Relaxed structures: AgNbO3/BiAl0.25Sc0.75O3 on AgNbO3(001)

Each layer is strained to the substrate's lattice, and an alloy is one ordered cell. In a superlattice, the layers' middles were held while the interfaces relaxed.

Bulk BiAl0.25Sc0.75O3, strained in its (001) plane, started from a⁻a⁻c⁺ tilts (BiAl0.25Sc0.75O3), relaxed in r2SCAN:
{"group": "P-1", "cell": {"a": 5.555, "b": 5.555, "c": 8.016, "alpha": 90.0, "beta": 90.08, "gamma": 90.0}, "sites": [["Al", "1a", 0, 0, 0], ["Bi", "2i", 0.034, 0.5101, 0.7542], ["Bi", "2i", 0.4606, 0.0066, 0.2415], ["O", "2i", 0.0252, 0.9011, 0.2365], ["O", "2i", 0.1877, 0.3138, 0.4475], ["O", "2i", 0.1945, 0.2842, 0.0504], ["O", "2i", 0.2861, 0.8142, 0.9545], ["O", "2i", 0.3087, 0.8116, 0.5542], ["O", "2i", 0.4769, 0.3974, 0.7521], ["Sc", "1b", 0, 0, 0.5], ["Sc", "1e", 0.5, 0.5, 0], ["Sc", "1h", 0.5, 0.5, 0.5]]}

Bulk BiAl0.25Sc0.75O3, strained in its (001) plane, started from a⁻a⁻c⁻ tilts (BiAl0.25Sc0.75O3), relaxed in r2SCAN:
{"group": "P-1", "cell": {"a": 5.555, "b": 5.555, "c": 8.016, "alpha": 90.01, "beta": 90.08, "gamma": 90.0}, "sites": [["Al", "1a", 0, 0, 0], ["Bi", "2i", 0.0339, 0.51, 0.7543], ["Bi", "2i", 0.4607, 0.0066, 0.2416], ["O", "2i", 0.0252, 0.9011, 0.2365], ["O", "2i", 0.1877, 0.3138, 0.4474], ["O", "2i", 0.1945, 0.2843, 0.0503], ["O", "2i", 0.2862, 0.8143, 0.9545], ["O", "2i", 0.3088, 0.8117, 0.554], ["O", "2i", 0.4767, 0.3973, 0.7521], ["Sc", "1b", 0, 0, 0.5], ["Sc", "1e", 0.5, 0.5, 0], ["Sc", "1h", 0.5, 0.5, 0.5]]}

A superlattice of the two layers (11 Ag, 3 Al, 13 Bi, 11 Nb, 72 O and 10 Sc atoms), relaxed in r2SCAN:
120
Lattice="5.555 0 0 0 5.555 0 0.0014 -0.0366 47.6837" pbc="T T T"
Nb 5.514 0.014 0.118
Sc 2.78 2.809 0.061
O 3.884 0.988 0.194
O 4.581 3.831 0.166
Ag 2.761 0.003 1.983
O 0.389 0.1 1.975
Ag 0.04 2.761 1.966
O 2.401 2.871 2.057
O 3.977 1.22 3.696
O 4.419 4.001 3.701
Nb 2.819 3.002 3.924
Nb 5.533 0.206 4.006
O 1.181 1.63 4.209
O 1.624 4.438 4.217
Ag 2.738 0.145 5.937
O 3.097 2.716 5.916
Ag 0.019 2.896 5.928
O 5.22 5.505 5.907
O 1.193 1.581 7.648
O 1.585 4.359 7.648
Nb 0 0 7.866
Nb 2.777 2.777 7.866
O 3.97 1.196 8.083
O 4.362 3.974 8.083
O 0.306 0.053 9.832
Ag 5.553 2.732 9.832
O 2.471 2.831 9.832
Ag 2.779 5.509 9.832
O 3.97 1.196 11.581
O 4.362 3.974 11.581
Nb 0 0 11.799
Nb 2.777 2.777 11.799
O 1.193 1.581 12.016
O 1.585 4.359 12.016
Ag 2.776 0.046 13.765
O 3.084 2.724 13.765
Ag 0.002 2.823 13.765
O 5.249 5.502 13.765
O 1.174 1.575 15.488
O 1.583 4.343 15.53
Nb 2.802 2.918 15.707
Nb 5.524 0.15 15.769
O 3.93 1.157 15.943
O 4.367 3.939 15.979
Ag 2.694 0.029 17.686
O 0.295 0.068 17.711
O 2.432 2.728 17.692
Ag 0.043 2.77 17.704
O 4.363 3.927 19.38
O 3.927 1.111 19.48
Nb 2.791 2.912 19.609
Nb 5.49 0.097 19.75
O 1.58 4.318 19.894
O 1.217 1.49 20.011
O 3.152 2.659 21.555
O 5.223 5.381 21.662
Ag 5.551 2.904 21.794
Bi 2.659 0.339 21.908
O 1.196 1.479 23.219
O 1.637 4.526 23.406
Sc 2.783 2.848 23.577
Al 0.023 5.529 23.626
O 3.956 1.041 23.802
O 4.476 4.024 24.063
O 0.5 0.158 25.535
Bi 2.765 5.353 25.54
Bi 5.515 2.626 25.596
O 2.208 2.965 25.613
O 3.829 1.068 27.21
O 4.556 3.819 27.217
Sc 5.543 0.028 27.631
Sc 2.789 2.776 27.643
O 1.761 4.532 28.04
O 1.053 1.732 28.055
Bi 2.717 0.179 29.674
O 3.347 2.662 29.662
Bi 0.036 3.002 29.713
O 5.007 5.404 29.749
O 1.579 4.461 31.247
O 1.032 1.576 31.287
Al 0.001 -0.014 31.651
Sc 2.778 2.763 31.651
O 4.524 3.951 32.016
O 3.977 1.066 32.055
O 0.55 0.123 33.547
Bi 5.519 2.542 33.587
O 2.208 2.889 33.638
Bi 2.834 5.349 33.622
O 3.813 1.024 35.239
O 4.509 3.821 35.225
Sc 0.001 -0.02 35.659
Sc 2.778 2.758 35.659
O 1.047 1.694 36.094
O 1.744 4.492 36.08
Bi 2.722 0.166 37.697
O 3.348 2.627 37.68
Bi 0.038 2.974 37.732
O 5.006 5.393 37.771
O 1.576 4.445 39.247
O 1.032 1.56 39.286
Al 5.547 -0.028 39.644
Sc 2.777 2.747 39.652
O 3.97 1.049 40.048
O 4.522 3.932 40.015
O 0.54 0.098 41.516
Bi 5.515 2.528 41.574
O 2.207 2.872 41.627
Bi 2.811 5.333 41.611
O 3.811 1.004 43.21
O 4.539 3.769 43.244
Sc 0.008 -0.033 43.597
Sc 2.769 2.744 43.644
O 1.749 4.482 44.004
O 1.071 1.651 44.058
Bi 2.706 0.204 45.639
O 3.329 2.578 45.664
Bi 5.536 3.001 45.661
O 5.007 5.34 45.664
O 1.11 1.482 47.199
O 1.58 4.368 47.178
